CaBi2S4 (R-3m)

The starting structure is a guess, made by putting other elements into a structure that a learned potential had relaxed, and scaling its cell.

Our DFT code relaxed the cell in r2SCAN+rVV10, with our DFT code's soft PAW datasets, plane waves to 500 eV, Gaussian smearing of 0.02 eV. That geometry also served for the hybrid HSE06 (our DFT code). A copy was also relaxed with rVV10 (our DFT code).

Computing times, on virtual CPUs of a shared AMD EPYC server
Method | k-points | One run
r2SCAN+rVV10 (our DFT code) | 8×8×8 | 44 s on 1 CPU
rVV10 (our DFT code) | 8×8×8 | 42 s on 1 CPU
mBEEF (VASP) | 8×8×8 | not given
r2SCAN+rVV10+SOC (our DFT code) | 8×8×8 | 70 s on 2 CPUs
HSE06 (our DFT code) | 4×4×4 | 54 s on 1 CPU
M05 (VASP) | 4×4×4 | not given
RPA@r2SCAN (VASP) | n/a | not given
One run is the wall time to compute the 7-atom cell from scratch, at fixed geometry with those k-points, plus any analysis of its bands, orbitals and charges, which differs between methods. The RPA's time for a cell covers about twenty starts of its program, on the primitive cell and several k-meshes, which count as one run.

Spin-orbit coupling is left out of the properties listed below, though the crystal holds Bi. The formation energy's elemental references include the S8 molecule.

The crystal is trigonal (R-3m). Its primitive cell in extended XYZ format, in Å:
7
Lattice="-4.021 0 0 2.0105 -3.4823 0 2.0105 1.1608 12.6753" pbc="T T T"
S 0 0 4.936
S 0 -2.322 7.739
S 0 0 11.064
S 0 -2.322 1.611
Ca 0 0 0
Bi -2.011 -1.161 3.517
Bi 2.011 -1.161 9.159

At 0 K, r2SCAN+rVV10 finds no imaginary vibration at the zone centre. The RPA's numerical error is about 5 meV per atom in a crystal with a clear gap and 15 in one without, or at times three times that, so it doesn't resolve smaller differences. In RPA@r2SCAN (VASP), at the r2SCAN+rVV10 geometry, this crystal's formation energy from the elements is −1.038 eV/atom.

Property | Method and value
Band gap (eV) | r2SCAN+rVV10 gives 1.53, HSE06 gives 1.86, rVV10 gives 1.01
Formation energy (eV/atom) | r2SCAN+rVV10 gives −1.061, rVV10 gives −1.016
Volume per atom (Å³) | r2SCAN+rVV10 gives 25.35, rVV10 gives 25.96
Bulk modulus (GPa) | rVV10 gives 41
Harmonic-mean electron mass (m_e) | r2SCAN+rVV10 gives 0.308, rVV10 gives 0.263
Harmonic-mean hole mass (m_e) | r2SCAN+rVV10 gives 0.89, rVV10 gives 0.54

In r2SCAN+rVV10 the gap is direct; the valence edge is mainly S p; the conduction edge is mainly Bi p. M05 typically makes a semiconductor's gap 0.8 eV too wide. The hybrid M05 in the program VASP disagrees on the band gap, giving 2.89 eV. Local-orbital LDA in the program CP2K disagrees on the harmonic-mean hole mass, giving 0.27 m_e.